Relaxed crystal structures

Cu8In4Al4PTe15 (P1), relaxed in HSEsol:
{"group": "P1", "cell": {"a": 8.527, "b": 13.423, "c": 8.591, "alpha": 71.31, "beta": 89.97, "gamma": 108.38}, "sites": [["Cu", "1a", 0, 0, 0], ["Cu", "1a", 0.8729, 0.2348, 0.6068], ["Cu", "1a", 0.245, 0.4859, 0.2289], ["Cu", "1a", 0.1185, 0.7394, 0.8542], ["Cu", "1a", 0.4928, -0.0147, 0.4776], ["Cu", "1a", 0.3351, 0.2218, 0.1115], ["Cu", "1a", 0.7427, 0.4818, 0.7344], ["Cu", "1a", 0.6213, 0.7356, 0.3558], ["In", "1a", 0.0015, 0.002, 0.4444], ["In", "1a", 0.2432, 0.4846, 0.7314], ["In", "1a", 0.4929, -0.014, -0.0162], ["In", "1a", 0.7434, 0.4801, 0.2312], ["Al", "1a", 0.3651, 0.234, 0.6075], ["Al", "1a", 0.6236, 0.7396, 0.8529], ["Al", "1a", 0.8857, 0.221, 0.1115], ["Al", "1a", 0.119, 0.7364, 0.3564], ["P", "1a", 0.0631, 0.117, 0.1465], ["Te", "1a", 0.4416, 0.3514, 0.8058], ["Te", "1a", 0.0536, 0.1095, 0.6831], ["Te", "1a", 0.9137, 0.3512, 0.7985], ["Te", "1a", 0.3139, 0.6153, 0.3998], ["Te", "1a", 0.7001, 0.8583, 0.0496], ["Te", "1a", 0.3072, 0.6185, 0.9287], ["Te", "1a", 0.1589, 0.8583, 0.043], ["Te", "1a", 0.5631, 0.1147, 0.6506], ["Te", "1a", 0.9471, 0.3508, 0.2981], ["Te", "1a", 0.5575, 0.1188, 0.1791], ["Te", "1a", 0.41, 0.3512, 0.2909], ["Te", "1a", 0.8129, 0.6145, 0.9008], ["Te", "1a", 0.1895, 0.8588, 0.5462], ["Te", "1a", 0.8043, 0.6112, 0.4325], ["Te", "1a", 0.6698, 0.8585, 0.5385]]}

Cu8In4Al4Te15S (P1), relaxed in HSEsol:
{"group": "P1", "cell": {"a": 8.547, "b": 13.455, "c": 8.554, "alpha": 71.39, "beta": 90, "gamma": 108.34}, "sites": [["Cu", "1a", 0, 0, 0], ["Cu", "1a", 0.8712, 0.2338, 0.6045], ["Cu", "1a", 0.2471, 0.4855, 0.2248], ["Cu", "1a", 0.1191, 0.7408, 0.8513], ["Cu", "1a", 0.4951, -0.0151, 0.4753], ["Cu", "1a", 0.3328, 0.22, 0.1115], ["Cu", "1a", 0.7413, 0.4768, 0.7371], ["Cu", "1a", 0.623, 0.7315, 0.3532], ["In", "1a", -0.0029, -0.0078, 0.4641], ["In", "1a", 0.2462, 0.4854, 0.7302], ["In", "1a", 0.4927, -0.0171, -0.0186], ["In", "1a", 0.7437, 0.4778, 0.2263], ["Al", "1a", 0.3689, 0.2341, 0.6052], ["Al", "1a", 0.6264, 0.7381, 0.8518], ["Al", "1a", 0.8821, 0.2225, 0.1101], ["Al", "1a", 0.1164, 0.7322, 0.3535], ["S", "1a", 0.0512, 0.114, 0.1601], ["Te", "1a", 0.4387, 0.3485, 0.8072], ["Te", "1a", 0.0567, 0.1122, 0.6826], ["Te", "1a", 0.918, 0.349, 0.7986], ["Te", "1a", 0.3141, 0.6141, 0.3977], ["Te", "1a", 0.7012, 0.8574, 0.048], ["Te", "1a", 0.3097, 0.6205, 0.9256], ["Te", "1a", 0.1586, 0.8591, 0.0424], ["Te", "1a", 0.5632, 0.1134, 0.6489], ["Te", "1a", 0.9496, 0.3497, 0.2959], ["Te", "1a", 0.5588, 0.1166, 0.1762], ["Te", "1a", 0.4102, 0.3499, 0.2892], ["Te", "1a", 0.8148, 0.6136, 0.8971], ["Te", "1a", 0.1929, 0.8575, 0.5406], ["Te", "1a", 0.8038, 0.6059, 0.4327], ["Te", "1a", 0.6679, 0.8559, 0.5348]]}

Cu8In4Al4PTe15 (P1), relaxed in r2SCAN:
{"group": "P1", "cell": {"a": 8.601, "b": 13.601, "c": 8.612, "alpha": 71.6, "beta": 89.9, "gamma": 108.33}, "sites": [["Cu", "1a", 0, 0, 0], ["Cu", "1a", 0.8722, 0.2341, 0.6049], ["Cu", "1a", 0.244, 0.4848, 0.2274], ["Cu", "1a", 0.1178, 0.739, 0.8527], ["Cu", "1a", 0.4922, -0.0155, 0.4758], ["Cu", "1a", 0.3317, 0.2204, 0.1096], ["Cu", "1a", 0.7417, 0.481, 0.7333], ["Cu", "1a", 0.6204, 0.7351, 0.3546], ["In", "1a", 0.0014, 0.0021, 0.4417], ["In", "1a", 0.2424, 0.4844, 0.7301], ["In", "1a", 0.4923, -0.0144, -0.018], ["In", "1a", 0.7425, 0.4796, 0.2297], ["Al", "1a", 0.3642, 0.2334, 0.6059], ["Al", "1a", 0.6232, 0.7392, 0.8515], ["Al", "1a", 0.8852, 0.2207, 0.109], ["Al", "1a", 0.1182, 0.7357, 0.3553], ["P", "1a", 0.0631, 0.1174, 0.1423], ["Te", "1a", 0.4416, 0.3511, 0.8048], ["Te", "1a", 0.0524, 0.11, 0.6835], ["Te", "1a", 0.9116, 0.3508, 0.7959], ["Te", "1a", 0.314, 0.6152, 0.3964], ["Te", "1a", 0.7005, 0.858, 0.0495], ["Te", "1a", 0.306, 0.6188, 0.9291], ["Te", "1a", 0.1572, 0.8579, 0.0414], ["Te", "1a", 0.5631, 0.1148, 0.6469], ["Te", "1a", 0.9475, 0.3504, 0.297], ["Te", "1a", 0.5564, 0.1185, 0.1792], ["Te", "1a", 0.4074, 0.3506, 0.2884], ["Te", "1a", 0.8132, 0.6147, 0.8975], ["Te", "1a", 0.1901, 0.8586, 0.5454], ["Te", "1a", 0.8029, 0.6114, 0.4328], ["Te", "1a", 0.6679, 0.8581, 0.5365]]}

Cu8In4Al4Te15S (P1), relaxed in r2SCAN:
{"group": "P1", "cell": {"a": 8.619, "b": 13.57, "c": 8.623, "alpha": 71.47, "beta": 89.95, "gamma": 108.35}, "sites": [["Cu", "1a", 0, 0, 0], ["Cu", "1a", 0.871, 0.2334, 0.6037], ["Cu", "1a", 0.2465, 0.4851, 0.2243], ["Cu", "1a", 0.1186, 0.7405, 0.8512], ["Cu", "1a", 0.4951, -0.0154, 0.4748], ["Cu", "1a", 0.332, 0.22, 0.1098], ["Cu", "1a", 0.7408, 0.4772, 0.7362], ["Cu", "1a", 0.6223, 0.7317, 0.3527], ["In", "1a", -0.0021, -0.0073, 0.4624], ["In", "1a", 0.2455, 0.4855, 0.7293], ["In", "1a", 0.4923, -0.0169, -0.0197], ["In", "1a", 0.7431, 0.4777, 0.2258], ["Al", "1a", 0.3683, 0.234, 0.6044], ["Al", "1a", 0.6259, 0.7383, 0.8513], ["Al", "1a", 0.882, 0.2224, 0.1083], ["Al", "1a", 0.1162, 0.7321, 0.3534], ["S", "1a", 0.0523, 0.1151, 0.1556], ["Te", "1a", 0.4394, 0.3486, 0.8066], ["Te", "1a", 0.0559, 0.1125, 0.6836], ["Te", "1a", 0.9156, 0.3489, 0.7966], ["Te", "1a", 0.3145, 0.6143, 0.3953], ["Te", "1a", 0.7019, 0.8574, 0.0484], ["Te", "1a", 0.3087, 0.6208, 0.9265], ["Te", "1a", 0.1569, 0.8588, 0.0421], ["Te", "1a", 0.5637, 0.1139, 0.6465], ["Te", "1a", 0.9502, 0.3492, 0.2957], ["Te", "1a", 0.5579, 0.1165, 0.1772], ["Te", "1a", 0.4079, 0.3494, 0.2879], ["Te", "1a", 0.815, 0.6141, 0.8953], ["Te", "1a", 0.1943, 0.8572, 0.5415], ["Te", "1a", 0.8028, 0.6065, 0.4332], ["Te", "1a", 0.6668, 0.8558, 0.5338]]}

Cu8In4Al4OTe15 (P1), relaxed in HSEsol:
{"group": "P1", "cell": {"a": 8.63, "b": 13.282, "c": 8.516, "alpha": 71.2, "beta": 90.17, "gamma": 107.94}, "sites": [["Cu", "1a", 0, 0, 0], ["Cu", "1a", 0.8911, 0.2264, 0.5759], ["Cu", "1a", 0.2548, 0.4818, 0.1877], ["Cu", "1a", 0.128, 0.7432, 0.816], ["Cu", "1a", 0.4999, -0.0261, 0.4523], ["Cu", "1a", 0.4608, 0.2549, 0.0559], ["Cu", "1a", 0.7659, 0.4684, 0.7067], ["Cu", "1a", 0.6336, 0.7206, 0.3238], ["In", "1a", -0.0003, -0.0051, 0.4073], ["In", "1a", 0.2539, 0.4806, 0.7011], ["In", "1a", 0.4994, -0.0249, -0.052], ["In", "1a", 0.7654, 0.469, 0.1967], ["Al", "1a", 0.3789, 0.2234, 0.5694], ["Al", "1a", 0.6406, 0.7316, 0.8211], ["Al", "1a", 0.9068, 0.1946, 0.0932], ["Al", "1a", 0.1314, 0.7295, 0.3187], ["O", "1a", -0.0019, 0.0904, 0.1568], ["Te", "1a", 0.4606, 0.3517, 0.7539], ["Te", "1a", 0.072, 0.1002, 0.6521], ["Te", "1a", 0.9364, 0.3341, 0.7813], ["Te", "1a", 0.3259, 0.6086, 0.3658], ["Te", "1a", 0.7119, 0.8514, 0.0185], ["Te", "1a", 0.3228, 0.6223, 0.8896], ["Te", "1a", 0.1656, 0.8629, 0.0097], ["Te", "1a", 0.5825, 0.1091, 0.6165], ["Te", "1a", 0.9676, 0.3369, 0.2646], ["Te", "1a", 0.586, 0.1038, 0.1511], ["Te", "1a", 0.4299, 0.3516, 0.2551], ["Te", "1a", 0.8311, 0.6074, 0.8663], ["Te", "1a", 0.1979, 0.8589, 0.5015], ["Te", "1a", 0.8246, 0.5997, 0.4013], ["Te", "1a", 0.6786, 0.8481, 0.5031]]}

Cu8In4Al4OS15 (P1), no spin, relaxed in HSEsol:
{"group": "P1", "cell": {"a": 7.639, "b": 11.852, "c": 7.551, "alpha": 71.43, "beta": 89.91, "gamma": 108.21}, "sites": [["Cu", "1a", 0, 0, 0], ["Cu", "1a", 0.8802, 0.2345, 0.6095], ["Cu", "1a", 0.2503, 0.4868, 0.229], ["Cu", "1a", 0.1254, 0.7426, 0.8552], ["Cu", "1a", 0.4963, -0.0197, 0.4884], ["Cu", "1a", 0.4465, 0.2601, 0.0928], ["Cu", "1a", 0.755, 0.4778, 0.7404], ["Cu", "1a", 0.6273, 0.7307, 0.3595], ["In", "1a", -0.0015, -0.0045, 0.4584], ["In", "1a", 0.248, 0.4869, 0.7355], ["In", "1a", 0.4971, -0.0185, -0.0155], ["In", "1a", 0.7579, 0.479, 0.2334], ["Al", "1a", 0.3756, 0.2315, 0.607], ["Al", "1a", 0.6322, 0.7369, 0.8576], ["Al", "1a", 0.8915, 0.2146, 0.1198], ["Al", "1a", 0.1242, 0.7357, 0.3567], ["O", "1a", 0.0053, 0.1044, 0.1832], ["S", "1a", 0.4473, 0.3548, 0.7883], ["S", "1a", 0.0745, 0.1144, 0.6806], ["S", "1a", 0.9282, 0.3445, 0.8162], ["S", "1a", 0.313, 0.6183, 0.4038], ["S", "1a", 0.7022, 0.8548, 0.0466], ["S", "1a", 0.3251, 0.6246, 0.9262], ["S", "1a", 0.1664, 0.8608, 0.0538], ["S", "1a", 0.5673, 0.1171, 0.6548], ["S", "1a", 0.9546, 0.3462, 0.2939], ["S", "1a", 0.5804, 0.1128, 0.1833], ["S", "1a", 0.4244, 0.3544, 0.3011], ["S", "1a", 0.8166, 0.6162, 0.9047], ["S", "1a", 0.1916, 0.859, 0.5377], ["S", "1a", 0.8236, 0.6115, 0.4326], ["S", "1a", 0.6756, 0.8532, 0.5505]]}

Cu8In4Al4AsTe15 (P1), relaxed in HSEsol:
{"group": "P1", "cell": {"a": 8.604, "b": 13.471, "c": 8.544, "alpha": 71.55, "beta": 89.93, "gamma": 108.59}, "sites": [["Cu", "1a", 0, 0, 0], ["Cu", "1a", 0.8751, 0.2423, 0.614], ["Cu", "1a", 0.2466, 0.492, 0.2377], ["Cu", "1a", 0.1216, 0.7446, 0.8624], ["Cu", "1a", 0.4952, -0.0084, 0.4865], ["Cu", "1a", 0.353, 0.2348, 0.1164], ["Cu", "1a", 0.7462, 0.4907, 0.7401], ["Cu", "1a", 0.6226, 0.7429, 0.3644], ["In", "1a", 0.0028, 0.0063, 0.4559], ["In", "1a", 0.2451, 0.4915, 0.7391], ["In", "1a", 0.4962, -0.0062, -0.0095], ["In", "1a", 0.7462, 0.489, 0.2393], ["Al", "1a", 0.3682, 0.2411, 0.6151], ["Al", "1a", 0.6247, 0.7456, 0.8614], ["Al", "1a", 0.8851, 0.2316, 0.1168], ["Al", "1a", 0.1225, 0.7434, 0.3646], ["As", "1a", 0.0703, 0.1262, 0.1482], ["Te", "1a", 0.4458, 0.3615, 0.81], ["Te", "1a", 0.0564, 0.1189, 0.6897], ["Te", "1a", 0.9159, 0.3608, 0.8035], ["Te", "1a", 0.316, 0.6229, 0.4073], ["Te", "1a", 0.6997, 0.8652, 0.0576], ["Te", "1a", 0.3097, 0.625, 0.9374], ["Te", "1a", 0.1645, 0.8646, 0.0502], ["Te", "1a", 0.5656, 0.123, 0.6573], ["Te", "1a", 0.9481, 0.3601, 0.3051], ["Te", "1a", 0.5611, 0.1259, 0.1878], ["Te", "1a", 0.4143, 0.3604, 0.2987], ["Te", "1a", 0.8154, 0.6229, 0.9081], ["Te", "1a", 0.1929, 0.866, 0.555], ["Te", "1a", 0.8082, 0.6215, 0.4391], ["Te", "1a", 0.6715, 0.8658, 0.5476]]}

Cu8In4Al4Te15Se (P1), relaxed in HSEsol:
{"group": "P1", "cell": {"a": 8.57, "b": 13.508, "c": 8.575, "alpha": 71.45, "beta": 89.99, "gamma": 108.38}, "sites": [["Cu", "1a", 0, 0, 0], ["Cu", "1a", 0.8735, 0.2415, 0.6145], ["Cu", "1a", 0.2491, 0.4925, 0.2368], ["Cu", "1a", 0.1223, 0.7455, 0.8627], ["Cu", "1a", 0.4979, -0.0085, 0.4878], ["Cu", "1a", 0.355, 0.2337, 0.1191], ["Cu", "1a", 0.7457, 0.487, 0.7443], ["Cu", "1a", 0.6246, 0.7397, 0.3643], ["In", "1a", -0.0006, -0.0031, 0.4795], ["In", "1a", 0.2485, 0.4921, 0.7402], ["In", "1a", 0.4964, -0.0095, -0.0093], ["In", "1a", 0.7471, 0.4877, 0.2378], ["Al", "1a", 0.3723, 0.2415, 0.6152], ["Al", "1a", 0.6269, 0.7438, 0.863], ["Al", "1a", 0.8805, 0.2343, 0.1182], ["Al", "1a", 0.1209, 0.7404, 0.3643], ["Se", "1a", 0.0594, 0.1216, 0.1655], ["Te", "1a", 0.4442, 0.3581, 0.8134], ["Te", "1a", 0.0596, 0.1206, 0.6911], ["Te", "1a", 0.9195, 0.3582, 0.8062], ["Te", "1a", 0.3165, 0.6214, 0.4087], ["Te", "1a", 0.7012, 0.8629, 0.0584], ["Te", "1a", 0.3115, 0.6253, 0.9372], ["Te", "1a", 0.164, 0.8642, 0.0525], ["Te", "1a", 0.5661, 0.121, 0.6593], ["Te", "1a", 0.9507, 0.3588, 0.3066], ["Te", "1a", 0.5612, 0.1222, 0.1884], ["Te", "1a", 0.4149, 0.3591, 0.3006], ["Te", "1a", 0.817, 0.6211, 0.9082], ["Te", "1a", 0.1965, 0.8636, 0.5536], ["Te", "1a", 0.808, 0.6164, 0.4418], ["Te", "1a", 0.6699, 0.8625, 0.5477]]}

Cu8In4Al4SbTe15 (P1), relaxed in HSEsol:
{"group": "P1", "cell": {"a": 8.647, "b": 13.591, "c": 8.536, "alpha": 71.94, "beta": 89.91, "gamma": 108.75}, "sites": [["Cu", "1a", 0, 0, 0], ["Cu", "1a", 0.8755, 0.2532, 0.6255], ["Cu", "1a", 0.2471, 0.5009, 0.2524], ["Cu", "1a", 0.1238, 0.7504, 0.8768], ["Cu", "1a", 0.4968, 0.0017, 0.5002], ["Cu", "1a", 0.3779, 0.2542, 0.1211], ["Cu", "1a", 0.7503, 0.5061, 0.7463], ["Cu", "1a", 0.6222, 0.7543, 0.3771], ["In", "1a", 0.0005, 0.0067, 0.4814], ["In", "1a", 0.2471, 0.5018, 0.7505], ["In", "1a", 0.5003, 0.0048, 0.0009], ["In", "1a", 0.7481, 0.5018, 0.2527], ["Al", "1a", 0.3717, 0.2514, 0.6263], ["Al", "1a", 0.6238, 0.7526, 0.8765], ["Al", "1a", 0.8798, 0.2507, 0.122], ["Al", "1a", 0.1258, 0.7535, 0.3773], ["Sb", "1a", 0.0791, 0.138, 0.1553], ["Te", "1a", 0.4518, 0.376, 0.815], ["Te", "1a", 0.0582, 0.1318, 0.7016], ["Te", "1a", 0.9164, 0.3757, 0.8092], ["Te", "1a", 0.317, 0.6333, 0.42], ["Te", "1a", 0.6988, 0.8743, 0.07], ["Te", "1a", 0.3111, 0.6322, 0.9526], ["Te", "1a", 0.1711, 0.8723, 0.0626], ["Te", "1a", 0.5669, 0.134, 0.6695], ["Te", "1a", 0.9471, 0.3726, 0.3177], ["Te", "1a", 0.563, 0.1351, 0.2014], ["Te", "1a", 0.4172, 0.3722, 0.3116], ["Te", "1a", 0.8166, 0.6336, 0.9216], ["Te", "1a", 0.1965, 0.8733, 0.5717], ["Te", "1a", 0.8114, 0.6368, 0.448], ["Te", "1a", 0.6691, 0.8743, 0.5649]]}

BiCu8In4Al4Te15 (P1), relaxed in HSEsol:
{"group": "P1", "cell": {"a": 8.667, "b": 13.62, "c": 8.557, "alpha": 71.96, "beta": 90.24, "gamma": 108.93}, "sites": [["Cu", "1a", 0, 0, 0], ["Cu", "1a", 0.8745, 0.2604, 0.6361], ["Cu", "1a", 0.245, 0.5079, 0.2633], ["Cu", "1a", 0.1242, 0.7552, 0.8864], ["Cu", "1a", 0.4954, 0.007, 0.5122], ["Cu", "1a", 0.4007, 0.2682, 0.1256], ["Cu", "1a", 0.752, 0.5146, 0.7543], ["Cu", "1a", 0.6213, 0.761, 0.3887], ["In", "1a", -0.002, 0.0115, 0.4929], ["In", "1a", 0.2458, 0.5086, 0.7605], ["In", "1a", 0.5018, 0.0109, 0.0092], ["In", "1a", 0.7457, 0.5086, 0.2625], ["Al", "1a", 0.3709, 0.2569, 0.6355], ["Al", "1a", 0.6233, 0.7583, 0.8882], ["Al", "1a", 0.8811, 0.2601, 0.1326], ["Al", "1a", 0.1251, 0.7596, 0.388], ["Bi", "1a", 0.0874, 0.1457, 0.1592], ["Te", "1a", 0.4527, 0.3843, 0.8198], ["Te", "1a", 0.0578, 0.1391, 0.7107], ["Te", "1a", 0.9155, 0.383, 0.8196], ["Te", "1a", 0.3161, 0.6399, 0.4314], ["Te", "1a", 0.6992, 0.8803, 0.082], ["Te", "1a", 0.3116, 0.6377, 0.9637], ["Te", "1a", 0.1742, 0.8768, 0.0728], ["Te", "1a", 0.5663, 0.1405, 0.6794], ["Te", "1a", 0.945, 0.3803, 0.3294], ["Te", "1a", 0.5661, 0.1394, 0.2127], ["Te", "1a", 0.4141, 0.3785, 0.3221], ["Te", "1a", 0.8158, 0.6399, 0.9326], ["Te", "1a", 0.1956, 0.8788, 0.5827], ["Te", "1a", 0.8111, 0.6443, 0.4566], ["Te", "1a", 0.6679, 0.8799, 0.578]]}

Cu8In4Al4Te15I (P1), relaxed in HSEsol:
{"group": "P1", "cell": {"a": 8.724, "b": 13.588, "c": 8.601, "alpha": 72.03, "beta": 90.1, "gamma": 108.89}, "sites": [["Cu", "1a", 0, 0, 0], ["Cu", "1a", 0.8828, 0.2511, 0.6457], ["Cu", "1a", 0.2475, 0.4923, 0.2765], ["Cu", "1a", 0.1282, 0.7502, 0.9035], ["Cu", "1a", 0.5151, 0.0187, 0.5143], ["Cu", "1a", 0.4017, 0.2647, 0.1343], ["Cu", "1a", 0.7534, 0.5071, 0.766], ["Cu", "1a", 0.6218, 0.7509, 0.3981], ["In", "1a", -0.0099, -0.0367, 0.5384], ["In", "1a", 0.2547, 0.5069, 0.7701], ["In", "1a", 0.5016, 0.0002, 0.0172], ["In", "1a", 0.7541, 0.5077, 0.2693], ["Al", "1a", 0.3725, 0.2505, 0.6477], ["Al", "1a", 0.6171, 0.7508, 0.8995], ["Al", "1a", 0.8707, 0.2644, 0.1317], ["Al", "1a", 0.137, 0.7522, 0.4006], ["I", "1a", 0.0659, 0.145, 0.1788], ["Te", "1a", 0.454, 0.3782, 0.8312], ["Te", "1a", 0.0654, 0.1308, 0.7055], ["Te", "1a", 0.9248, 0.3794, 0.8219], ["Te", "1a", 0.3185, 0.627, 0.4381], ["Te", "1a", 0.702, 0.873, 0.092], ["Te", "1a", 0.3093, 0.6269, 0.9847], ["Te", "1a", 0.1728, 0.8743, 0.0885], ["Te", "1a", 0.5742, 0.1388, 0.6943], ["Te", "1a", 0.9466, 0.3727, 0.3387], ["Te", "1a", 0.5672, 0.135, 0.2139], ["Te", "1a", 0.4268, 0.372, 0.3354], ["Te", "1a", 0.8183, 0.6371, 0.9391], ["Te", "1a", 0.2387, 0.8641, 0.5996], ["Te", "1a", 0.8207, 0.64, 0.4689], ["Te", "1a", 0.6403, 0.8659, 0.5912]]}
